Relaxed structures: amorphous Ni61Nb25Si14

A learned potential made each cell by melting and quenching, and DFT then relaxed it at 0 K.

A cell of the glass, with its volume free (Nb24Ni60Si14), relaxed in r2SCAN:
98
Lattice="10.7081 0 0 0 10.7081 0 0 0 10.7081" pbc="T T T"
Nb 7.628 5.472 0.048
Si 5.734 3.484 0.08
Nb 5.37 7.643 0.109
Ni 2.249 7.781 0.122
Ni 10.046 4.892 0.195
Nb 3.52 5.06 0.221
Ni 7.805 8.643 0.189
Ni 1.953 10.487 0.443
Nb 3.397 1.881 0.462
Ni 4.872 10.391 0.548
Nb 8.714 2.641 0.562
Ni 1.386 3.654 0.766
Nb 9.859 10.299 0.767
Ni 6.115 1.579 1.469
Ni 5.583 5.587 1.578
Ni 0.801 8.778 1.746
Nb 0.779 6.278 1.834
Ni 3.407 6.723 2.042
Ni 7.668 7.067 2.009
Ni 6.963 3.753 2.081
Nb 3.429 9.153 2.107
Ni 10.613 1.681 2.205
Ni 4.52 3.447 2.237
Nb 6.684 9.573 2.182
Ni 8.37 0.662 2.346
Ni 9.03 5.017 2.413
Ni 2.217 2.366 2.687
Si 0.182 3.785 2.7
Ni 1.684 0.08 2.834
Ni 4.149 0.745 2.81
Ni 9.259 8.864 2.827
Ni 2.379 4.684 2.867
Ni 5.47 7.572 2.931
Si 6.232 0.984 3.713
Nb 8.407 2.633 3.729
Ni 4.433 5.424 3.854
Si 9.282 6.826 3.935
Nb 6.901 5.525 3.988
Ni 0.29 5.442 4.233
Ni 3.599 7.75 4.241
Nb 0.978 8.209 4.15
Nb 10.38 0.164 4.289
Si 3.678 3.052 4.329
Ni 7.346 8.005 4.369
Ni 7.984 10.283 4.429
Ni 5.938 3.144 4.483
Ni 10.657 2.708 4.738
Si 2.728 10.034 4.721
Ni 2.011 1.441 4.937
Si 2.362 6.044 4.887
Nb 5.3 9.434 5.02
Ni 9.001 4.608 5.082
Ni 4.464 1.116 5.269
Ni 1.883 3.952 5.258
Ni 9.499 8.615 5.465
Ni 5.564 6.888 5.708
Ni 6.94 1.029 5.892
Ni 4.348 4.662 6.09
Ni 6.87 4.511 6.327
Ni 8.164 6.653 6.315
Ni 0.463 6.779 6.306
Ni 9.151 0.163 6.67
Ni 0.058 4.205 6.747
Nb 3.103 8.017 6.651
Ni 0.518 1.646 6.838
Nb 8.819 2.658 6.764
Ni 2.937 0.092 6.855
Ni 2.933 2.651 6.85
Nb 7.312 9.118 6.857
Nb 0.717 9.743 6.916
Nb 5.503 2.565 7.039
Nb 2.375 5.299 7.534
Ni 5.281 10.656 7.463
Si 9.67 7.873 7.717
Ni 5.274 8.117 7.906
Si 8.186 5.15 8.047
Si 7.444 0.871 8.328
Nb 5.509 5.666 8.265
Ni 10.287 5.801 8.491
Ni 1.268 7.575 8.474
Si 3.653 1.414 8.555
Ni 1.593 0.711 8.836
Ni 7.016 3.364 8.85
Ni 7.602 7.303 8.825
Nb 1.36 3.274 8.893
Ni 8.839 9.593 8.941
Ni 9.792 1.093 9.001
Ni 9.514 3.527 8.998
Ni 4.143 3.574 8.959
Si 3.486 7.03 9.095
Nb 3.503 9.615 9.234
Ni 6.318 9.634 9.381
Ni 0.527 9.475 9.57
Ni 5.6 1.436 9.654
Si 1.247 5.757 10.006
Nb 9.9 7.521 10.512
Ni 7.645 0.439 10.656
Si 0.595 1.637 10.706

A cell of the glass, with its volume free (Nb26Ni62Si14), relaxed in r2SCAN:
102
Lattice="10.8674 0 0 0 10.8674 0 0 0 10.8674" pbc="T T T"
Ni 7.572 2.225 0.076
Ni 8.003 4.877 0.091
Nb 3.527 6.726 0.094
Ni 10.516 8.633 0.055
Ni 3.867 4.042 0.404
Nb 6.679 10.402 0.447
Ni 5.046 1.682 0.48
Ni 5.809 6.029 0.608
Nb 2.678 0.699 0.934
Ni 0.979 6.736 0.923
Ni 2.049 8.906 0.875
Ni 10.424 2.137 1.247
Ni 1.758 2.991 1.263
Nb 10.369 4.746 1.284
Ni 6.128 3.703 1.384
Ni 9.198 6.908 1.384
Ni 6.874 7.981 1.385
Ni 8.812 9.362 1.486
Nb 4.549 8.999 1.621
Ni 0.163 10.585 1.685
Ni 8.531 0.795 1.89
Si 2.239 5.06 1.886
Si 6.39 1.464 2.355
Ni 4.603 5.37 2.446
Nb 4.007 2.921 2.644
Nb 7.263 5.581 2.634
Nb 8.495 3.18 2.69
Nb 0.047 8.213 2.728
Si 2.339 9.839 2.974
Ni 6.595 9.93 2.959
Ni 4.319 0.4 3.061
Ni 1.717 1.204 3.127
Nb 3.072 7.225 3.075
Ni 0.733 3.831 3.329
Ni 8.276 7.932 3.407
Ni 10.27 1.568 3.545
Ni 5.736 7.369 3.474
Ni 9.618 5.727 3.611
Ni 6.299 3.143 3.886
Nb 8.952 10.347 3.904
Ni 2.988 4.668 4.173
Ni 0.998 6.164 4.307
Ni 0.461 10.374 4.328
Ni 4.299 9.077 4.498
Si 2.123 2.622 4.725
Ni 5.404 5.237 4.796
Ni 1.785 8.502 4.788
Si 10.066 3.438 4.948
Nb 6.152 0.547 5
Ni 8.025 4.357 5.045
Ni 4.365 2.378 5.068
Ni 10.113 8.031 5.138
Ni 6.634 8.906 5.158
Nb 3.057 0.06 5.447
Ni 8.652 1.551 5.502
Nb 7.843 6.727 5.514
Ni 3.127 6.518 5.653
Ni 0.363 1.464 5.828
Ni 1.183 4.161 6.001
Si 5.13 7.377 5.982
Ni 9.986 5.508 6.069
Si 0.9 7.157 6.433
Nb 6.61 3.134 6.521
Nb 8.481 9.669 6.524
Nb 3.884 4.174 6.717
Ni 2.55 2.055 6.825
Nb 0.638 9.883 6.815
Ni 2.974 8.572 6.919
Ni 6.048 5.535 7.103
Ni 9.942 3.187 7.246
Ni 7.183 0.849 7.34
Ni 4.842 1.536 7.36
Nb 5.327 9.755 7.425
Ni 9.618 7.399 7.641
Ni 6.996 7.811 7.634
Ni 2.098 5.739 7.684
Ni 9.488 0.706 7.804
Ni 3 10.81 7.958
Ni 0.826 1.239 8.183
Si 0.008 5.181 8.192
Nb 8.277 5.18 8.219
Ni 4.256 6.854 8.218
Ni 1.468 3.486 8.358
Si 8.233 2.504 8.712
Si 9.874 9.336 8.802
Ni 7.523 9.901 8.99
Si 3.512 4.836 9.175
Nb 1.173 7.51 9.171
Si 3.401 8.789 9.208
Si 6.025 1.052 9.264
Ni 6.275 6.184 9.295
Nb 3.35 2.132 9.379
Nb 5.915 3.76 9.57
Nb 1.312 10.348 9.827
Ni 9.941 3.596 9.858
Ni 10.051 6.175 10.046
Ni 5.548 8.388 9.98
Nb 8.085 7.697 10.085
Ni 4.299 10.588 10.106
Si 0.832 2.181 10.242
Ni 1.473 4.832 10.327
Nb 9.471 0.507 10.403

A cell of the glass, with its volume free (Nb24Ni60Si14), relaxed in r2SCAN:
98
Lattice="10.7064 0 0 0 10.7064 0 0 0 10.7064" pbc="T T T"
Ni 9.945 5.367 0.283
Ni 0.9 10.257 0.442
Ni 9.691 1.502 0.484
Ni 9.117 9.828 0.717
Ni 2.15 8.183 0.803
Ni 3.275 1.988 0.864
Nb 6.657 9.195 0.85
Ni 5.553 0.991 1.015
Ni 5.931 6.813 1.028
Si 1.095 1.789 1.072
Ni 7.524 5.033 1.103
Ni 8.603 7.416 1.07
Nb 5.143 3.604 1.385
Ni 1.988 4.034 1.421
Ni 7.516 2.659 1.532
Nb 3.467 6.076 1.606
Ni 0.852 6.213 1.841
Ni 4.29 8.659 1.892
Si 7.83 0.574 2.023
Ni 0.032 8.585 2.08
Nb 10.104 3.744 2.175
Nb 2.755 10.568 2.332
Nb 10.48 0.324 2.743
Ni 4.178 1.809 3.042
Ni 7.907 6.424 3.099
Ni 1.782 2.284 3.171
Ni 5.659 5.306 3.161
Nb 8.391 8.973 3.217
Si 5.761 7.572 3.264
Nb 5.59 10.456 3.324
Ni 3.647 4.047 3.366
Si 7.633 4.182 3.408
Nb 1.953 7.947 3.547
Si 10.169 6.705 3.554
Ni 8.708 2.107 3.679
Ni 6.267 2.537 3.828
Nb 1.419 4.886 3.98
Ni 3.699 6.315 4.257
Ni 4.172 8.737 4.531
Ni 1.514 0.005 4.598
Si 0.082 2.55 4.649
Ni 10.571 8.849 4.569
Ni 7.527 0.273 4.676
Ni 9.422 4.649 4.757
Ni 3.808 0.432 4.921
Ni 9.955 0.391 5.123
Ni 6.696 8.546 5.076
Ni 4.867 4.437 5.286
Ni 6.873 5.951 5.267
Ni 8.829 7.275 5.303
Nb 2.783 2.594 5.478
Ni 5.367 1.963 5.829
Ni 6.955 3.78 6.182
Nb 0.434 6.569 6.187
Ni 2.638 7.645 6.165
Nb 8.523 2.053 6.323
Ni 2.792 5.172 6.273
Nb 4.997 7.019 6.435
Nb 8.745 9.491 6.425
Si 2.835 9.845 6.376
Nb 5.65 10.272 6.455
Si 8.636 5.632 6.843
Nb 0.207 3.822 6.871
Ni 0.682 9.267 6.859
Nb 0.827 1.113 7.067
Ni 7.35 7.642 7.254
Ni 3.716 0.88 7.693
Nb 4.652 3.759 7.653
Ni 6.396 5.441 7.875
Ni 9.721 7.804 7.939
Ni 7.912 0.268 8.019
Ni 6.214 1.842 8.084
Ni 2.393 2.932 8.053
Ni 8.364 3.968 8.239
Ni 3.844 8.855 8.182
Si 1.963 5.149 8.306
Ni 1.541 7.504 8.415
Ni 10.388 5.624 8.639
Ni 3.795 6.352 8.628
Ni 9.535 2.012 8.709
Si 1.908 9.732 9.012
Ni 5.884 7.589 9.102
Nb 10.08 10.4 9.105
Nb 5.816 10.159 9.172
Ni 8.044 8.833 9.443
Ni 1.959 1.231 9.627
Nb 8.034 6.279 9.583
Si 4.465 1.879 9.692
Nb 0.606 3.467 9.878
Ni 6.468 3.475 9.899
Ni 3.467 4.072 10.049
Si 5.348 5.438 10.04
Ni 7.566 1.051 10.24
Nb 10.62 7.825 10.337
Ni 1.667 5.91 10.389
Si 4.151 8.025 10.4
Si 8.692 3.46 10.462
Ni 3.589 10.286 10.55

A cell of the glass, with its volume free (Nb26Ni62Si14), relaxed in r2SCAN:
102
Lattice="10.8706 0 0 0 10.8706 0 0 0 10.8706" pbc="T T T"
Ni 6.771 5.682 0.033
Ni 3.84 0.137 0.087
Ni 4.263 6.193 0.227
Ni 6.933 8.702 0.369
Si 1.685 1.116 0.504
Si 6.006 0.086 0.648
Nb 10.271 2.88 0.636
Nb 4.46 2.629 0.834
Nb 10.794 9.535 0.876
Ni 8.427 10.365 0.986
Ni 7.189 3.423 1.153
Nb 4.634 8.635 1.292
Ni 2.284 7.481 1.35
Ni 2.348 9.905 1.404
Nb 2.197 5.062 1.487
Si 5.565 4.901 1.749
Si 10.783 6.853 1.685
Ni 10.044 0.924 2.04
Nb 8.539 5.366 2.042
Ni 1.963 2.668 2.138
Ni 6.59 7.085 2.125
Nb 7.453 1.192 2.499
Ni 10.852 4.609 2.555
Ni 4.079 6.432 2.626
Nb 8.858 8.465 2.705
Ni 6.482 9.645 2.708
Nb 4.201 0.729 2.752
Ni 0.891 8.473 3.019
Ni 8.859 3.14 3.19
Nb 1.257 0.074 3.37
Ni 6.263 3.142 3.434
Ni 3.246 8.97 3.457
Si 0.198 2.596 3.615
Nb 3.912 3.961 3.576
Ni 5.95 5.543 3.933
Si 5.267 7.774 3.897
Ni 2.191 6.698 3.962
Ni 1.554 4.413 4.335
Ni 7.949 6.734 4.261
Ni 2.413 2.079 4.442
Nb 10.589 6.637 4.386
Ni 9.59 1.102 4.467
Si 8.075 10.377 4.451
Ni 5.736 0.063 4.719
Ni 10.407 9.57 4.713
Si 7.837 4.541 4.823
Ni 6.716 8.731 5.149
Ni 10.077 4.106 5.182
Ni 3.216 10.774 5.166
Si 4.603 1.989 5.269
Ni 4.016 6.092 5.356
Nb 7.361 1.916 5.505
Nb 1.88 8.679 5.632
Ni 0.757 0.799 5.73
Si 8.751 8.247 5.696
Ni 4.368 8.757 5.676
Ni 5.718 4.028 5.811
Ni 3.257 3.816 6.007
Si 1.057 3.09 6.235
Ni 9.182 6.035 6.461
Nb 6.449 6.445 6.465
Nb 1.52 5.847 6.617
Ni 7.307 10.337 6.711
Ni 9.783 2.235 6.776
Ni 10.626 8.092 6.755
Ni 2.761 1.467 6.892
Nb 9.612 10.633 6.958
Ni 8.056 3.935 7.115
Nb 5.085 0.334 7.377
Ni 3.76 7.323 7.546
Ni 5.822 8.734 7.488
Si 4.321 5.125 7.572
Ni 1.044 10.229 7.552
Ni 4.813 2.741 7.671
Ni 3.319 9.744 7.782
Ni 7.356 1.609 7.941
Ni 8.235 8.117 7.954
Ni 2.284 3.62 8.163
Ni 1.543 8.002 8.204
Nb 10.584 4.331 8.288
Nb 0.798 1.588 8.646
Si 8.094 5.87 8.553
Ni 10.361 6.682 8.642
Si 9.13 2.333 9.038
Ni 10.203 9.217 9.074
Nb 6.58 3.716 9.241
Ni 3.202 1.619 9.297
Nb 5.765 7.107 9.262
Nb 2.273 5.763 9.442
Nb 7.779 10.187 9.357
Ni 5.601 1.36 9.642
Ni 5.285 9.681 9.601
Ni 4.13 4.046 9.697
Nb 3.142 8.461 9.938
Ni 1.45 10.257 9.891
Ni 10.026 0.567 10.319
Ni 8.718 4.423 10.319
Ni 0.696 7.628 10.428
Ni 1.762 3.327 10.533
Ni 7.751 1.581 10.656
Nb 8.903 7.343 10.674
Ni 0.068 5.297 10.863

A cell of the glass, with its volume free (Nb24Ni60Si14), relaxed in r2SCAN:
98
Lattice="10.7085 0 0 0 10.7085 0 0 0 10.7085" pbc="T T T"
Si 2.547 5.876 0.101
Ni 0.27 6.221 0.063
Ni 9.738 1.45 0.237
Si 9.86 8.114 0.395
Ni 5.784 10.11 0.355
Si 8.033 10.685 0.575
Nb 4.309 1.619 0.736
Ni 1.383 1.279 0.875
Si 2.778 10.058 0.889
Ni 5.917 7.651 0.958
Ni 0.609 9.67 1.112
Nb 8.075 3.206 1.473
Ni 6.693 5.449 1.544
Ni 2.719 3.351 1.647
Ni 8.299 7.104 1.601
Ni 2.08 7.615 1.576
Ni 5.466 3.514 1.65
Si 9.9 5.177 1.777
Ni 6.398 1.229 1.975
Nb 4.148 5.572 2.056
Ni 1.431 5.347 2.223
Ni 9.15 9.377 2.234
Si 4.157 8.278 2.377
Nb 0.005 2.83 2.516
Ni 4.371 10.623 2.546
Nb 6.746 9.264 2.57
Ni 8.637 0.994 2.75
Ni 0.131 0.278 2.956
Nb 10.66 7.459 2.989
Nb 2.366 1.354 3.141
Ni 2.235 9.4 3.301
Ni 4.532 2.423 3.516
Ni 6.878 3.035 3.68
Nb 8.191 5.295 3.662
Ni 5.746 7.026 3.689
Ni 2.566 4.131 4.042
Ni 8.171 7.783 3.962
Ni 0.018 4.804 4.212
Nb 6.422 0.559 4.334
Nb 2.685 6.864 4.312
Ni 4.804 9.225 4.427
Nb 5.044 4.733 4.587
Nb 9.105 2.505 4.814
Nb 9.266 10.107 4.818
Ni 0.983 2.426 4.967
Ni 0.714 8.546 4.998
Ni 1.137 0.11 5.075
Ni 3.78 0.724 5.074
Si 0.218 6.547 5.712
Si 6.995 6.453 5.661
Ni 6.919 8.992 5.775
Ni 2.805 9.365 5.792
Si 5.642 2.377 5.976
Ni 7.201 4.058 5.951
Ni 3.452 2.98 6.062
Ni 9.189 5.298 6.24
Ni 9.164 7.906 6.157
Nb 4.599 7.564 6.255
Ni 7.753 0.635 6.548
Ni 10.324 1.107 6.548
Ni 3.101 5.332 6.465
Nb 0.791 4.117 6.618
Nb 5.142 10.537 6.91
Ni 1.851 7.39 6.977
Ni 9.224 3.041 7.207
Nb 2.239 1.046 7.262
Nb 0.346 9.488 7.358
Nb 5.355 4.956 7.682
Ni 7.289 7.273 7.693
Si 8.288 9.419 7.793
Ni 7.036 2.556 7.923
Ni 3.143 9.091 8.079
Si 2.773 3.697 8.218
Ni 7.851 4.918 8.199
Si 3.502 6.794 8.521
Ni 8.93 0.958 8.612
Nb 4.845 2.149 8.633
Nb 9.692 7.047 8.574
Ni 0.294 2.133 8.672
Ni 10.217 4.6 8.703
Ni 1.589 5.666 8.727
Ni 6.683 -0.001 8.837
Nb 5.54 8.462 8.948
Si 8.705 3.073 9.542
Ni 1.411 10.705 9.48
Ni 3.987 10.685 9.496
Ni 2.517 2.031 9.688
Nb 1.451 8.224 9.727
Ni 9.906 9.817 9.679
Si 7.054 6.404 9.899
Ni 6.388 4.075 10.081
Ni 7.816 8.622 10.103
Ni 4.875 6.061 10.16
Ni 6.933 1.745 10.336
Ni 3.846 3.981 10.251
Ni 8.735 5.16 10.562
Ni 3.791 8.267 10.641
Nb 0.767 3.698 10.666

A cell of the glass, with its volume free (Nb26Ni62Si14), relaxed in r2SCAN:
102
Lattice="10.88 0 0 0 10.88 0 0 0 10.88" pbc="T T T"
Ni 1.414 10.759 0.108
Ni 7.186 1.709 0.231
Ni 5.021 0.512 0.447
Ni 3.41 4.626 0.428
Ni 2.605 8.419 0.399
Nb 2.803 1.915 0.482
Ni 5.04 2.778 0.499
Ni 8.487 3.614 0.617
Nb 10.827 2.206 0.737
Ni 9.783 7.095 0.697
Si 4.765 9.217 0.705
Ni 6.181 4.697 0.949
Ni 9.865 10.69 0.928
Nb 4.675 6.591 1.337
Nb 7.143 10.488 1.421
Nb 1.494 6.216 1.612
Ni 10.418 4.686 1.767
Nb 0.496 9.028 1.833
Ni 3.136 10.386 1.892
Nb 7.936 6.147 2.035
Ni 8.776 1.623 2.085
Ni 6.334 8.189 2.109
Ni 1.793 3.712 2.161
Ni 8.785 8.73 2.272
Si 4.19 3.892 2.357
Ni 1.566 1.153 2.569
Nb 6.585 2.607 2.63
Ni 4.238 1.609 2.718
Si 2.995 8.246 2.792
Ni 8.642 3.979 3.126
Ni 10.206 6.742 3.135
Ni 10.288 0.162 3.285
Ni 10.718 2.751 3.28
Ni 5.926 5.088 3.336
Ni 3.201 5.531 3.572
Nb 5.136 10.022 3.593
Ni 4.868 7.342 3.817
Ni 7.887 10.656 3.752
Ni 1.43 9.926 4.031
Ni 1.407 7.383 4.157
Si 7.225 8.1 4.174
Ni 2.698 2.988 4.253
Si 8.698 1.886 4.35
Nb 0.783 4.866 4.42
Ni 8.25 5.932 4.491
Ni 3.288 0.568 4.576
Nb 9.978 8.815 4.583
Ni 5.979 1.323 4.848
Si 4.893 3.4 4.768
Ni 7.119 3.677 5.026
Ni 3.362 9.023 5.031
Nb 0.878 1.411 5.103
Ni 9.611 3.689 5.357
Ni 9.493 0.256 5.626
Si 3.25 6.862 5.572
Nb 5.84 5.834 5.686
Ni 10.298 6.618 5.816
Ni 3.283 4.633 6.023
Ni 5.502 8.218 5.958
Nb 7.22 10.127 6.051
Ni 7.936 7.573 6.33
Ni 1.209 8.43 6.318
Ni 4.797 10.573 6.423
Nb 3.791 1.926 6.66
Si 8.331 5.146 6.668
Ni 2.391 10.551 6.719
Si 1.459 3.434 6.759
Nb 7.685 2.274 6.943
Ni 10.29 2.084 7.142
Ni 9.87 8.884 7.133
Si 0.198 10.719 7.179
Ni 5.353 3.913 7.258
Ni 10.543 4.653 7.301
Ni 3.444 8.436 7.45
Nb 1.467 6.274 7.506
Ni 4.195 6.187 7.732
Ni 8.844 0.211 7.875
Ni 5.777 9.108 8.071
Nb 6.627 6.638 8.282
Si 8.031 9.046 8.4
Nb 1.725 1.431 8.569
Nb 9.524 6.832 8.588
Ni 8.677 4.241 8.712
Nb 6.324 0.565 8.824
Nb 3.116 4.055 8.801
Nb 1.35 9.122 8.978
Ni 10.84 3.129 9.149
Ni 4.314 1.975 9.247
Nb 3.768 10.306 9.21
Si 8.761 1.999 9.445
Nb 6.479 3.505 9.43
Ni 10.527 0.518 9.539
Ni 4.555 7.913 9.679
Ni 5.135 5.53 9.872
Si 2.872 6.472 9.922
Ni 0.723 6.941 10.065
Ni 9.991 8.963 10.07
Ni 8.243 10.547 10.152
Si 10.062 5.03 10.448
Ni 7.828 5.708 10.423
Nb 7.113 8.074 10.573
Ni 1.265 4.244 10.713
